Relaxed structures: P-3m1 ZrTe2(0001) on I41/amd Sn(101)

6 cells of ZrTe2(0001) on 4 of Sn(101), with [1-100] along [10-1]; the film is strained by −2.5% and −3.8% in the plane and +2.5% along its normal. The learned potential PET-MAD placed the film on the substrate, for up to three pairs of terminations. DFT then relaxed up to 6 Å on each side of the interface, with the rest of the substrate held and the rest of the film rigid, and the same atoms of each slab alone.

The interface (40 Sn, 24 Te and 12 Zr atoms), relaxed in r2SCAN+rVV10:
76
Lattice="4.997 4.3863 0 -7.7005 8.7727 0 0 0 38.4" pbc="T T F"
Sn 0.109 3.974 6.67
Sn -3.741 8.36 6.67
Sn 0.682 8.36 6.67
Sn -3.168 12.746 6.67
Sn -2.132 5.889 7.275
Sn 2.292 5.889 7.275
Sn -5.982 10.275 7.275
Sn -1.558 10.275 7.275
Sn -1.006 2.998 9.338
Sn 3.417 2.998 9.338
Sn -4.857 7.385 9.338
Sn -0.433 7.385 9.338
Sn -3.209 4.948 10.002
Sn 1.215 4.948 10.002
Sn -7.059 9.334 10.002
Sn -2.636 9.334 10.002
Sn 2.294 2.013 12.132
Sn -1.557 6.4 12.132
Sn 2.867 6.4 12.132
Sn -0.983 10.786 12.132
Sn 0.082 3.955 12.831
Sn 4.505 3.955 12.831
Sn -3.768 8.341 12.831
Sn 0.655 8.341 12.831
Sn 1.109 0.972 15.012
Sn -2.741 5.357 15.013
Sn 1.686 5.36 15.03
Sn -2.17 9.742 14.995
Sn -4.923 7.326 15.483
Sn -0.486 7.337 15.519
Sn -4.336 11.723 15.516
Sn -1.047 2.962 15.56
Sn 0.481 4.302 17.741
Sn -3.4 8.662 17.652
Sn 1.034 8.674 17.698
Sn -2.815 13.056 17.695
Sn -1.792 6.217 18.143
Sn -5.618 10.572 18.141
Sn -1.225 10.572 18.138
Sn 2.671 6.224 18.159
Te -0.605 3.375 21.086
Te 3.2 4.103 21.115
Te 0.609 7.054 21.113
Te -3.149 6.325 21.155
Te -5.711 9.245 21.156
Te -1.928 9.98 21.177
Zr 1.074 4.85 22.941
Zr -0.142 1.206 22.963
Zr -2.698 4.117 22.962
Zr -5.246 7.068 23.007
Zr -1.466 7.782 22.996
Zr -4.048 10.724 22.997
Te 1.531 2.685 24.777
Te -1.014 5.583 24.776
Te 2.749 6.32 24.765
Te -3.573 8.537 24.805
Te 0.212 9.256 24.794
Te -2.369 12.196 24.795
Te -0.538 3.435 27.968
Te 3.244 4.166 27.968
Te -3.105 6.36 27.968
Te 0.677 7.091 27.968
Te -5.672 9.284 27.968
Te -1.89 10.015 27.968
Zr -0.075 1.25 29.794
Zr -2.642 4.174 29.794
Zr 1.14 4.905 29.794
Zr -5.209 7.098 29.794
Zr -1.427 7.829 29.794
Zr -3.994 10.753 29.794
Te 1.59 2.715 31.625
Te -0.977 5.639 31.625
Te 2.805 6.37 31.625
Te -3.544 8.563 31.625
Te 0.238 9.294 31.625
Te -2.329 12.218 31.625

The strained slab of P-3m1 ZrTe2(0001) alone (24 Te and 12 Zr atoms), relaxed in r2SCAN+rVV10:
36
Lattice="4.997 4.3863 0 -7.7005 8.7727 0 0 0 24" pbc="T T F"
Te -0.564 3.413 6.707
Te 3.218 4.144 6.707
Te -3.131 6.338 6.707
Te 0.651 7.069 6.707
Te -5.698 9.262 6.707
Te -1.916 9.993 6.707
Zr -0.108 1.221 8.54
Zr -2.675 4.146 8.54
Zr 1.107 4.877 8.54
Zr -5.242 7.07 8.54
Zr -1.46 7.801 8.54
Zr -4.027 10.725 8.54
Te 1.567 2.694 10.368
Te -1 5.618 10.368
Te 2.782 6.35 10.368
Te -3.567 8.543 10.368
Te 0.215 9.274 10.368
Te -2.352 12.198 10.368
Te -0.536 3.431 13.635
Te 3.246 4.162 13.635
Te -3.103 6.356 13.635
Te 0.679 7.087 13.635
Te -5.67 9.28 13.635
Te -1.888 10.011 13.635
Zr -0.073 1.246 15.461
Zr -2.64 4.17 15.461
Zr 1.143 4.901 15.461
Zr -5.206 7.094 15.461
Zr -1.424 7.825 15.461
Zr -3.991 10.749 15.461
Te 1.592 2.71 17.292
Te -0.974 5.635 17.292
Te 2.808 6.366 17.292
Te -3.541 8.559 17.292
Te 0.241 9.29 17.292
Te -2.326 12.214 17.292
